Relaxed structures: Cmce Ba5Sb4(201) on F-43m HoAuSn(110)

1 cell of Ba5Sb4(201) on 4 of HoAuSn(110), with [010] along [1-10]; the film is strained by +4.2% and +3.6% in the plane and −2.2% along its normal. The learned potential PET-MAD placed the film on the substrate, for up to three pairs of terminations. DFT then relaxed up to 6 Å on each side of the interface, with the rest of the substrate held and the rest of the film rigid, and the same atoms of each slab alone.

The interface (40 Au, 35 Ba, 40 Ho, 28 Sb and 40 Sn atoms), relaxed in r2SCAN+rVV10:
183
Lattice="-9.3873 0 0 -4.6936 -13.2756 0 0 0 57.6" pbc="T T F"
Sn -11.735 -6.68 7.201
Sn -7.042 -6.68 7.201
Sn -7.042 -0.042 7.201
Sn -2.348 -0.042 7.201
Au -9.388 -11.743 7.385
Au -4.695 -11.743 7.385
Ho -11.737 -9.935 7.408
Ho -7.044 -9.935 7.408
Au -9.388 -5.106 7.385
Au -4.695 -5.106 7.385
Ho -7.044 -3.298 7.408
Ho -2.35 -3.298 7.408
Ho -9.387 -13.253 9.728
Ho -4.693 -13.253 9.728
Sn -9.388 -9.93 9.735
Sn -4.694 -9.93 9.735
Ho -9.387 -6.615 9.728
Ho -4.693 -6.615 9.728
Sn -9.388 -3.292 9.735
Sn -4.694 -3.292 9.735
Au -11.733 -8.272 9.759
Au -7.04 -8.272 9.759
Au -7.04 -1.634 9.759
Au -2.346 -1.634 9.759
Au -9.387 -11.616 12.121
Au -4.694 -11.616 12.121
Ho -11.734 -9.957 12.121
Ho -7.04 -9.957 12.121
Sn -7.04 -6.638 12.121
Sn -2.347 -6.638 12.121
Au -9.387 -4.978 12.121
Au -4.694 -4.978 12.121
Ho -7.04 -3.319 12.121
Ho -2.347 -3.319 12.121
Sn -7.04 0 12.121
Sn -2.347 0 12.121
Sn -9.387 -9.957 14.468
Sn -4.694 -9.957 14.468
Au -11.734 -8.297 14.468
Au -7.04 -8.297 14.468
Ho -9.387 -6.638 14.468
Ho -4.694 -6.638 14.468
Sn -9.387 -3.319 14.468
Sn -4.694 -3.319 14.468
Au -7.04 -1.659 14.468
Au -2.347 -1.659 14.468
Ho -4.694 0 14.468
Ho 0 0 14.468
Au -9.387 -11.616 16.815
Au -4.694 -11.616 16.815
Ho -11.734 -9.957 16.815
Ho -7.04 -9.957 16.815
Sn -7.04 -6.638 16.815
Sn -2.347 -6.638 16.815
Au -9.387 -4.978 16.815
Au -4.694 -4.978 16.815
Ho -7.04 -3.319 16.815
Ho -2.347 -3.319 16.815
Sn -7.04 0 16.815
Sn -2.347 0 16.815
Sn -9.387 -9.957 19.162
Sn -4.694 -9.957 19.162
Au -11.734 -8.297 19.162
Au -7.04 -8.297 19.162
Ho -9.387 -6.638 19.162
Ho -4.694 -6.638 19.162
Sn -9.387 -3.319 19.162
Sn -4.694 -3.319 19.162
Au -7.04 -1.659 19.162
Au -2.347 -1.659 19.162
Ho -4.694 0 19.162
Ho 0 0 19.162
Au -9.387 -11.616 21.508
Au -4.694 -11.616 21.508
Ho -11.734 -9.957 21.508
Ho -7.04 -9.957 21.508
Sn -7.04 -6.638 21.508
Sn -2.347 -6.638 21.508
Au -9.387 -4.978 21.508
Au -4.694 -4.978 21.508
Ho -7.04 -3.319 21.508
Ho -2.347 -3.319 21.508
Sn -7.04 0 21.508
Sn -2.347 0 21.508
Sn -9.387 -9.957 23.855
Sn -4.694 -9.957 23.855
Au -11.734 -8.297 23.855
Au -7.04 -8.297 23.855
Ho -9.387 -6.638 23.855
Ho -4.694 -6.638 23.855
Sn -9.387 -3.319 23.855
Sn -4.694 -3.319 23.855
Au -7.04 -1.659 23.855
Au -2.347 -1.659 23.855
Ho -4.694 0 23.855
Ho 0 0 23.855
Au -9.385 -11.596 26.129
Sn -11.764 -13.256 26.201
Sn -6.993 -13.273 26.178
Au -4.694 -11.643 26.208
Ho -11.746 -9.954 26.186
Ho -7.031 -9.944 26.202
Sn -11.729 -6.625 26.232
Sn -7.054 -6.61 26.222
Au -9.381 -5.016 26.239
Au -4.717 -5.023 26.242
Ho -2.356 -3.373 26.186
Ho -7.048 -3.306 26.244
Ho -9.3 -13.231 28.368
Au -11.718 -8.308 28.45
Au -2.295 -1.742 28.437
Sn -9.436 -9.988 28.529
Sn -4.682 -9.929 28.49
Au -7.048 -8.28 28.452
Sn -9.357 -3.279 28.54
Sn -4.777 -3.265 28.578
Au -7.024 -1.539 28.588
Ho -4.669 -13.182 28.744
Ho -4.67 -6.551 28.811
Ho -9.365 -6.542 28.812
Sb -2.447 -0.3 30.806
Sb -11.669 -6.847 30.904
Ba -7.092 -10.263 30.975
Sb -6.882 -6.788 30.979
Ba -11.867 -10.186 31.202
Ba -2.73 -3.653 31.301
Ba -5.791 -0.484 31.561
Ba -7.99 -3.619 31.734
Sb -4.584 -12.895 32.092
Ba -9.278 -7.326 33.391
Sb -9.384 -11.028 33.689
Sb -5.417 -2.918 33.853
Ba -4.21 -6.177 34.142
Ba -2.447 -1.12 34.169
Ba -5.666 -10.378 34.487
Sb -10.398 -4.335 34.724
Sb -11.551 -9.575 35.053
Ba -11.977 -13.256 35.158
Ba -7.32 -3.899 36.605
Sb -6.732 -7.651 36.687
Sb -5.719 -12.839 36.764
Ba -8.807 -11.071 37.138
Ba -10.398 -6.888 37.402
Ba -2.618 -2.712 37.665
Sb -5.704 -0.947 38.042
Sb -4.681 -6.131 38.117
Ba -4.095 -9.886 38.197
Ba -8.793 -0.497 39.718
Sb -9.377 -4.25 39.803
Sb -10.393 -9.445 39.882
Ba -7.305 -7.677 40.249
Ba -5.713 -3.5 40.518
Ba -8.8 -12.598 40.782
Sb -5.716 -10.824 41.151
Sb -2.047 -2.749 41.229
Ba -2.628 -6.499 41.316
Ba -12.013 -10.389 42.834
Sb -6.732 -0.865 42.916
Sb -5.719 -6.053 42.994
Ba -8.807 -4.285 43.367
Ba -1.011 -0.103 43.631
Ba -7.311 -9.202 43.895
Sb -9.375 -12.621 44.346
Sb -10.398 -7.437 44.272
Ba -4.095 -3.101 44.427
Ba -4.1 -6.987 45.948
Sb -4.738 -10.709 46.021
Sb -1.012 -2.754 45.983
Ba -10.457 -9.984 46.638
Ba -7.449 -0.889 46.592
Ba -8.623 -5.837 46.875
Ba -7.348 -13.083 47.488
Sb -6.705 -9.148 47.573
Sb -5.515 -3.896 47.684
Sb -10.357 -12.429 49.135
Ba -2.088 -3.679 49.105
Sb -11.474 -7.516 49.161
Ba -3.977 -10.912 49.509
Ba -5.615 -6.548 49.743
Sb -0.618 -0.664 50.018
Sb -9.088 -6.243 50.296
Ba -8.914 -9.714 50.38
Ba -7.021 -2.017 50.375

The strained slab of Cmce Ba5Sb4(201) alone (35 Ba and 28 Sb atoms), relaxed in r2SCAN+rVV10:
63
Lattice="-9.3873 0 0 -4.6936 -13.2756 0 0 0 33.6" pbc="T T F"
Ba -7.553 -9.21 6.67
Sb -9.975 -6.947 7.127
Sb -6.977 -12.573 7.539
Ba -5.603 -0.498 7.835
Ba -3.044 -4.879 8.057
Ba -12.02 -9.476 8.189
Sb -13.649 -12.854 8.477
Sb -5.499 -7.389 8.507
Ba -7.858 -4.539 8.54
Sb -8.798 -11.241 9.556
Sb -5.297 -2.895 10.172
Ba -8.841 -7.7 10.333
Ba -2.129 -1.223 10.482
Ba -5.549 -10.372 10.73
Sb -10.279 -4.496 11.208
Ba -4.038 -6.259 11.333
Ba -11.873 -13.145 11.627
Sb -11.553 -9.472 11.732
Sb -6.733 -7.65 13.237
Ba -7.321 -3.898 13.155
Sb -5.72 -12.838 13.315
Ba -8.809 -11.07 13.688
Ba -10.4 -6.887 13.952
Ba -2.619 -2.711 14.216
Sb -5.705 -0.946 14.593
Ba -4.096 -9.885 14.748
Sb -4.683 -6.13 14.667
Ba -8.795 -0.496 16.269
Sb -10.394 -9.444 16.433
Sb -9.378 -4.249 16.354
Ba -7.306 -7.676 16.8
Ba -5.714 -3.499 17.069
Ba -8.801 -12.597 17.333
Sb -5.717 -10.823 17.702
Sb -2.048 -2.748 17.78
Ba -2.629 -6.498 17.867
Ba -12.015 -10.388 19.385
Sb -5.72 -6.052 19.545
Sb -6.733 -0.864 19.467
Ba -8.809 -4.284 19.918
Ba -1.012 -0.102 20.182
Ba -7.313 -9.201 20.446
Sb -10.399 -7.436 20.823
Sb -9.376 -12.62 20.897
Ba -4.096 -3.1 20.977
Ba -4.101 -6.986 22.498
Sb -1.014 -2.753 22.533
Sb -4.739 -10.708 22.572
Ba -7.45 -0.888 23.142
Ba -10.458 -9.983 23.189
Ba -8.625 -5.836 23.426
Ba -7.35 -13.082 24.038
Sb -6.706 -9.146 24.123
Sb -5.516 -3.895 24.235
Sb -10.358 -12.428 25.685
Sb -11.475 -7.515 25.712
Ba -2.089 -3.678 25.656
Ba -3.978 -10.911 26.06
Ba -5.617 -6.547 26.293
Sb -0.62 -0.663 26.569
Sb -9.09 -6.242 26.847
Ba -8.916 -9.713 26.931
Ba -7.022 -2.016 26.925
